Relaxed structures from a DFT study of interstitial H near the interface of nitrided SiO2 on the polar faces of 4H-SiC

They can include metastable forms and reference structures, such as a clean host or a free molecule. Learned potentials proposed many of the starting structures, and made any amorphous part.

A periodic cell (C166H7N26O124Si244, charge -1), relaxed in HSE06:
567
Lattice="10.6704 11.089 0 -11.524 11.089 0 -0.4669 -0.38 26.8402" pbc="T T T"
C -3.533 11.788 0.562
C 7.564 11.788 0.56
C 3.29 7.291 0.705
C 0.206 7.943 0.695
C -9.49 13.148 0.73
C 1.607 13.15 0.732
C 2.864 18.38 0.709
C -0.22 19.032 0.697
C -0.966 2.938 0.82
C -4.76 6.516 0.768
C -1.392 14.027 0.821
C -5.186 17.605 0.767
C 1.216 5.058 0.883
N -2.722 8.785 0.912
N 8.376 8.785 0.911
N -5.69 9.564 0.895
N 5.407 9.565 0.893
N -0.551 10.969 0.92
N 10.546 10.968 0.92
N -6.515 12.464 0.949
N 4.582 12.465 0.949
C 0.79 16.147 0.886
N -1.848 5.822 1.03
N -8.644 10.247 0.964
N 2.452 10.248 0.964
N -4.426 14.695 0.995
N 6.67 14.696 0.995
N -7.327 15.371 0.996
N 3.769 15.372 0.999
N -2.274 16.911 1.03
Si -6.069 7.853 1.31
Si 5.028 7.853 1.308
Si -1.05 9.286 1.317
Si -3.992 10.005 1.28
Si 7.105 10.006 1.278
Si -1.792 12.221 1.33
Si 9.305 12.221 1.329
Si -1.476 20.375 1.318
Si 0.767 3.331 1.444
Si 2.947 5.516 1.445
Si -3.05 7.075 1.425
Si 1.993 8.549 1.35
Si -6.956 10.756 1.389
Si 4.141 10.757 1.388
Si -9.944 11.411 1.38
Si 1.153 11.412 1.381
Si -4.84 12.99 1.373
Si 6.257 12.99 1.373
Si -7.761 13.677 1.386
Si 3.336 13.677 1.388
Si 0.341 14.42 1.447
Si 2.521 16.605 1.447
Si -3.477 18.164 1.424
Si 1.567 19.637 1.352
Si -2.321 4.135 1.455
Si -0.16 6.248 1.486
Si -2.747 15.224 1.456
Si -5.68 15.865 1.457
Si 5.418 15.865 1.459
Si -0.586 17.337 1.488
C -6.103 7.772 3.218
C 4.994 7.773 3.215
C 1.992 8.496 3.241
C -0.971 9.238 3.224
C -3.968 10.029 3.202
C 7.13 10.029 3.201
C -1.839 12.222 3.229
C 9.257 12.221 3.227
C 1.566 19.584 3.245
C -1.397 20.326 3.225
C 0.747 3.332 3.306
C -2.265 4.087 3.316
C 2.883 5.564 3.308
C -0.119 6.287 3.332
C -3.119 7.056 3.294
C -6.955 10.732 3.269
C 4.143 10.733 3.268
C -9.944 11.466 3.264
C 1.153 11.467 3.265
C -4.812 12.944 3.259
C 6.285 12.944 3.259
C -7.81 13.679 3.275
C 3.288 13.679 3.278
C 0.321 14.421 3.309
C -2.692 15.176 3.317
C -5.667 15.917 3.318
C 5.431 15.917 3.32
C 2.457 16.653 3.311
C -0.546 17.375 3.335
C -3.545 18.145 3.294
Si 0.3 1.602 3.896
Si 2.455 3.829 3.926
Si -0.549 4.56 3.936
Si -3.539 5.328 3.939
Si 4.583 6.062 3.92
Si 1.591 6.786 3.922
Si -1.408 7.537 3.919
Si -4.398 8.297 3.877
Si 6.699 8.298 3.874
Si -7.388 9.005 3.881
Si 3.709 9.005 3.879
Si 0.723 9.738 3.887
Si -2.259 10.486 3.859
Si 8.838 10.486 3.86
Si -5.247 11.229 3.895
Si 5.85 11.229 3.895
Si -8.237 11.958 3.908
Si 2.861 11.957 3.909
Si -0.126 12.692 3.9
Si -3.116 13.441 3.905
Si 7.981 13.441 3.905
Si -6.097 14.178 3.914
Si 5.001 14.178 3.915
Si 2.028 14.917 3.929
Si -0.976 15.649 3.938
Si -3.968 16.417 3.938
Si 4.158 17.151 3.922
Si 1.165 17.875 3.924
Si -1.835 18.626 3.92
Si 0.296 20.826 3.887
C 0.299 1.602 5.78
C 2.448 3.833 5.802
C -0.548 4.568 5.808
C -3.539 5.324 5.814
C 4.58 6.063 5.8
C 1.588 6.791 5.804
C -1.41 7.537 5.799
C -4.402 8.282 5.78
C 6.696 8.283 5.775
C -7.387 9.003 5.783
C 3.71 9.004 5.78
C 0.726 9.736 5.778
C -2.263 10.481 5.759
C 8.836 10.478 5.761
C -5.249 11.227 5.791
C 5.849 11.226 5.791
C -8.234 11.962 5.797
C 2.863 11.962 5.797
C -0.127 12.695 5.787
C -3.113 13.44 5.793
C 7.986 13.439 5.793
C -6.092 14.182 5.798
C 5.006 14.182 5.798
C 2.021 14.922 5.807
C -0.975 15.657 5.812
C -3.968 16.413 5.813
C 4.154 17.152 5.804
C 1.161 17.879 5.808
C -1.836 18.625 5.801
C 0.3 20.823 5.78
Si 0.735 3.329 6.408
Si -2.262 4.085 6.417
Si 2.876 5.563 6.423
Si -0.128 6.304 6.418
Si -3.116 7.049 6.43
Si -6.101 7.784 6.427
Si 4.996 7.784 6.421
Si 2.007 8.512 6.431
Si -0.982 9.259 6.415
Si -3.968 9.999 6.414
Si 7.129 9.998 6.413
Si -6.957 10.729 6.421
Si 4.14 10.727 6.423
Si -9.943 11.458 6.404
Si 1.155 11.456 6.408
Si -1.835 12.198 6.401
Si 9.263 12.197 6.4
Si -4.818 12.949 6.425
Si 6.281 12.948 6.425
Si -7.798 13.691 6.422
Si 3.302 13.687 6.42
Si 0.309 14.422 6.416
Si -2.692 15.173 6.414
Si -5.675 15.913 6.432
Si 5.427 15.912 6.431
Si 2.451 16.651 6.423
Si -0.555 17.392 6.417
Si -3.546 18.139 6.425
Si 1.581 19.601 6.43
Si -1.407 20.346 6.418
C -1.408 1.101 8.274
C 0.734 3.326 8.274
C -2.267 4.091 8.284
C -5.248 4.821 8.314
C 2.878 5.563 8.291
C -0.131 6.309 8.284
C -3.113 7.045 8.317
C -6.103 7.777 8.314
C 4.997 7.779 8.302
C -9.091 8.51 8.324
C 2.005 8.511 8.319
C -0.982 9.265 8.297
C -3.972 9.996 8.303
C 7.127 9.994 8.303
C -6.959 10.727 8.313
C 4.138 10.726 8.314
C -9.94 11.451 8.28
C 1.158 11.452 8.283
C -1.836 12.194 8.275
C -4.82 12.953 8.31
C 6.28 12.952 8.31
C -7.792 13.695 8.295
C 3.307 13.692 8.294
C 0.31 14.425 8.294
C -2.699 15.179 8.282
C -5.68 15.911 8.316
C 2.453 16.65 8.297
C -0.559 17.397 8.29
C -3.542 18.134 8.314
C -1.405 20.348 8.307
Si -1.002 2.837 8.867
Si -3.961 3.594 8.941
Si 1.162 5.083 8.879
Si -4.819 6.547 8.949
Si -2.683 8.773 8.942
Si -5.677 9.496 8.948
Si 5.42 9.493 8.948
Si -11.64 10.983 8.936
Si -0.544 10.983 8.937
Si -3.539 11.719 8.936
Si 7.56 11.717 8.935
Si -6.53 12.458 8.943
Si 4.571 12.452 8.943
Si -9.491 13.167 8.888
Si 1.609 13.164 8.89
Si -1.433 13.927 8.866
Si -4.397 14.684 8.94
Si 0.738 16.184 8.89
Si -2.257 16.894 8.934
Si -5.254 17.636 8.947
Si -3.112 19.861 8.941
Si 4.136 4.333 8.969
Si -1.818 5.807 8.954
Si -7.807 7.278 8.959
Si 3.293 7.28 8.955
Si 0.287 8.026 8.951
Si -8.668 10.235 8.956
Si 2.428 10.229 8.97
Si 3.72 15.415 8.951
Si -0.135 19.11 8.953
C -1.014 2.829 10.713
C 1.156 5.06 10.711
C -9.479 13.147 10.747
C 1.619 13.155 10.747
C -1.441 13.928 10.712
C 0.74 16.197 10.748
C -3.954 3.599 10.83
C -1.799 5.809 10.845
C -4.817 6.546 10.84
C 3.314 7.283 10.834
C 0.252 8.05 10.83
C -2.688 8.784 10.832
C -5.686 9.485 10.845
C 5.418 9.487 10.845
C -11.633 10.99 10.838
C -0.54 11 10.838
C -3.538 11.725 10.829
C 7.561 11.722 10.828
C -6.535 12.458 10.833
C 4.566 12.454 10.834
C -4.39 14.69 10.831
C -2.25 16.891 10.832
C -5.244 17.634 10.839
C -3.109 19.869 10.832
C 4.129 4.345 10.868
C -7.816 7.269 10.861
C -8.675 10.225 10.864
C 2.419 10.215 10.872
C 3.723 15.417 10.856
C -0.147 19.106 10.858
Si 0.731 3.327 11.144
Si 0.305 14.422 11.138
Si -1.39 1.145 11.433
Si -2.219 4.078 11.435
Si -3.088 7.043 11.434
Si -1.816 12.236 11.433
Si -4.829 12.966 11.437
Si 6.273 12.964 11.436
Si -2.662 15.155 11.434
Si -3.535 18.136 11.433
Si -5.226 4.823 11.476
Si 2.776 5.597 11.53
Si -0.025 6.298 11.532
Si -6.107 7.75 11.49
Si 4.987 7.753 11.487
Si 1.966 8.434 11.511
Si -9.112 8.494 11.483
Si -0.983 9.285 11.47
Si -3.98 10.001 11.451
Si 7.117 10.002 11.45
Si -6.959 10.729 11.458
Si 4.129 10.719 11.459
Si -9.934 11.483 11.5
Si 1.166 11.473 11.499
Si -7.825 13.705 11.459
Si 3.278 13.688 11.459
Si -5.677 15.914 11.477
Si 2.42 16.629 11.488
Si -0.547 17.365 11.486
Si -1.407 20.37 11.472
H 1.547 6.731 12.138
C 0.733 3.33 12.871
C 0.306 14.422 12.861
C -1.372 1.169 13.329
C -3.104 7.064 13.299
C -3.991 10.013 13.336
C 7.108 10.011 13.335
C -6.962 10.71 13.348
C -1.8 12.264 13.33
C -4.843 12.976 13.305
C 6.255 12.974 13.305
C -3.526 18.149 13.296
C -2.198 4.045 13.352
C -5.19 4.833 13.391
C -6.132 7.721 13.41
C 4.964 7.722 13.413
C -9.132 8.483 13.368
C 1.969 8.524 13.399
C -0.987 9.314 13.385
C 4.137 10.717 13.351
C -7.838 13.693 13.367
C 3.26 13.704 13.366
C -2.621 15.141 13.35
C -5.616 15.921 13.394
C 2.397 16.591 13.424
C -0.556 17.342 13.438
C -1.414 20.402 13.381
C 2.849 5.47 13.483
C -0.174 6.236 13.503
C -9.935 11.503 13.486
C 1.16 11.515 13.49
Si 0.355 1.84 13.889
Si -2.692 2.358 13.915
Si 2.211 3.73 13.894
Si -0.381 4.381 13.905
Si -3.426 5.335 13.919
Si -7.415 8.982 13.92
Si 3.68 8.99 13.937
Si -2.295 10.554 13.938
Si 8.799 10.556 13.937
Si -5.272 11.253 13.937
Si 5.825 11.253 13.936
Si -0.071 12.933 13.882
Si -3.12 13.449 13.916
Si 1.782 14.826 13.876
Si -0.802 15.472 13.887
Si -3.861 16.421 13.916
Si -1.849 18.673 13.95
Si -6.544 5.961 14.048
Si 1.561 6.734 14.041
Si -1.426 7.58 13.966
Si -4.4 8.266 13.961
Si 6.693 8.265 13.961
Si -8.192 11.977 13.996
Si 2.905 11.98 13.998
Si -6.109 14.219 13.983
Si 4.995 14.219 13.982
Si 4.556 5.958 14.07
Si -10.381 9.745 14.058
Si 0.716 9.754 14.073
Si 1.138 17.821 14.076
C 0.724 3.28 15.186
C 0.305 14.393 15.172
H -4.394 8.267 15.441
H 6.719 8.264 15.441
O -3.136 5.463 15.534
O -7.613 8.939 15.544
O -3.559 16.545 15.53
O -2.71 2.19 15.556
O 3.498 8.941 15.563
O -2.553 10.748 15.572
O 8.546 10.739 15.573
O -7.887 12.057 15.621
O 3.211 12.067 15.623
O -3.14 13.287 15.556
O 4.599 5.7 15.718
N -1.605 7.797 15.679
N -5.229 11.507 15.681
N 5.871 11.505 15.681
N -6.156 14.197 15.748
N 4.947 14.197 15.746
O 4.121 16.764 15.691
N -2.014 18.867 15.665
N 0.732 9.44 15.82
N 0.309 20.518 15.806
N 1.628 6.805 15.861
N 1.203 17.887 15.857
Si 7.492 11.846 16.178
Si -3.608 11.852 16.178
H 0.704 3.243 16.273
Si -8.969 8.441 16.276
Si 2.128 8.437 16.275
Si -6.474 12.56 16.28
Si 4.628 12.559 16.28
H 0.289 14.364 16.26
Si -2.102 6.33 16.427
Si -2.53 17.411 16.423
O -0.736 5.455 16.705
Si -0.617 8.783 16.699
Si -6.496 15.588 16.736
Si 4.587 15.586 16.725
O -1.16 16.537 16.699
Si -1.041 19.867 16.688
Si 0.614 6.273 17.168
Si 0.185 17.353 17.173
O -4.977 5.177 17.708
O 0.019 7.69 17.73
O -5.378 16.241 17.73
O -3.293 17.856 17.748
O -0.396 18.778 17.718
O -2.872 6.766 17.752
O -8.517 8.442 17.807
O 2.569 8.455 17.812
O -1.318 9.706 17.833
O -3.613 11.965 17.759
O 7.488 11.956 17.76
O -7.589 15.027 17.843
O 3.501 15.022 17.836
O -1.735 20.79 17.822
O -6.627 12.606 17.899
O 4.478 12.609 17.899
Si -4.216 6.344 18.519
Si -4.635 17.43 18.523
O 1.154 5.669 18.605
O 0.731 16.754 18.604
O -5.132 7.67 18.7
O 5.969 7.664 18.695
Si -7.526 13.677 18.747
Si 3.575 13.676 18.747
O 0.275 0.669 18.833
O -0.138 11.755 18.831
O -9.011 13.083 18.956
O 2.093 13.082 18.964
Si -1.079 10.487 19.217
Si -1.509 21.568 19.212
Si -8.633 8.865 19.342
Si 2.462 8.861 19.349
O -5.058 10.336 19.309
O 6.029 10.331 19.304
Si -3.899 11.474 19.258
Si 7.194 11.462 19.256
O -9.033 10.429 19.374
O 2.078 10.431 19.404
Si -9.805 11.84 19.565
Si 1.3 11.838 19.575
Si -5.561 8.84 19.732
Si 5.534 8.832 19.729
O 8.571 10.828 19.769
O -2.518 10.86 19.777
O -3.658 5.802 19.929
O -4.071 16.907 19.937
Si 0.679 6.386 20.016
O -7.152 8.787 19.968
O 3.946 8.768 19.971
Si 0.26 17.473 20.02
O -0.957 6.21 20.125
O 1.426 7.846 20.087
O -4.119 12.815 20.129
O 6.987 12.803 20.131
O -1.375 17.298 20.127
O 1.006 18.934 20.08
O -6.91 13.866 20.221
O 4.195 13.875 20.219
O -0.379 9.839 20.569
O -0.803 20.921 20.562
Si -2.292 5.505 20.744
O -2.173 3.876 20.844
O -2.599 14.968 20.85
Si -2.711 16.597 20.752
O -4.893 8.466 21.146
O 6.212 8.464 21.14
O -10.104 11.97 21.165
O 0.988 11.98 21.173
Si -3.18 2.696 21.325
Si -3.612 13.79 21.327
O 1.186 5.676 21.392
O 0.769 16.766 21.394
Si -6.398 13.696 21.738
Si 4.702 13.696 21.738
Si -10.886 10.696 21.826
Si 0.209 10.703 21.832
O -4.981 14.471 21.883
O 6.121 14.464 21.884
O -2.531 6.097 22.22
O -3.472 10.406 22.16
O 7.622 10.409 22.161
O -6.077 12.163 22.174
O 5.016 12.161 22.17
O -2.946 17.188 22.228
O -2.457 1.83 22.491
Si -4.48 9.203 22.502
Si 6.617 9.203 22.498
O -2.893 12.92 22.492
O -0.567 0.067 22.774
O -9.834 9.934 22.797
O 1.26 9.938 22.801
O -0.995 11.164 22.78
O -7.531 14.204 22.755
O 3.571 14.207 22.755
Si 1.291 5.781 22.994
Si -2.555 11.42 23.002
Si 8.546 11.419 23.002
Si 0.868 16.869 22.998
O -5.753 9.819 23.273
O 5.34 9.815 23.265
O -3.752 8.141 23.428
O 7.348 8.143 23.426
O 1.843 4.369 23.519
Si -3.363 6.59 23.49
O 2.335 6.919 23.46
Si 4.868 11.326 23.547
O 1.418 15.456 23.52
Si -3.785 17.683 23.493
O 1.912 18.007 23.463
Si -6.228 11.329 23.552
O -4.696 5.696 23.689
O -5.118 16.787 23.689
O -0.091 6.107 23.753
O -0.515 17.196 23.756
O -7.789 11.304 23.882
O 3.309 11.303 23.884
Si 3.188 3.664 24.031
Si 2.763 14.751 24.032
Si -9.059 10.366 24.159
Si 2.038 10.366 24.162
O -2.909 11.104 24.567
O 8.195 11.104 24.568
O -6.513 7.318 24.682
O 4.582 7.317 24.677
O 4.197 4.684 24.774
Si -5.806 5.866 24.839
Si 5.292 5.866 24.836
O -2.453 6.531 24.803
Si -8.107 7.526 24.799
Si 2.988 7.525 24.796
O -5.379 11.962 24.797
O 5.722 11.956 24.791
O 3.768 15.774 24.777
O -2.877 17.626 24.808
O -8.539 9.058 24.925
O 2.558 9.056 24.925
Si -0.969 6.046 25.11
O -10.006 11.233 25.13
O 1.093 11.234 25.134
O -8.879 13.636 25.068
O 2.22 13.634 25.068
Si -1.394 17.136 25.112
O -0.046 2.168 25.232
O -0.471 13.259 25.234
O -2.816 2.36 25.366
O -3.241 13.449 25.368
O -1.12 4.469 25.488
Si -3.916 11.953 25.527
Si 7.182 11.951 25.525
O -1.546 15.559 25.488
Si 1.432 1.661 25.694
Si 1.007 12.751 25.696
Si -1.358 2.91 25.845
Si -1.783 14 25.847
O 2.548 6.719 26.14
O -0.298 7.138 26.141
O 2.121 17.81 26.143
O -0.721 18.226 26.144
O -4.996 5.877 26.227
O -5.423 16.967 26.225
H 0.789 4.683 26.634
H 0.362 15.772 26.638
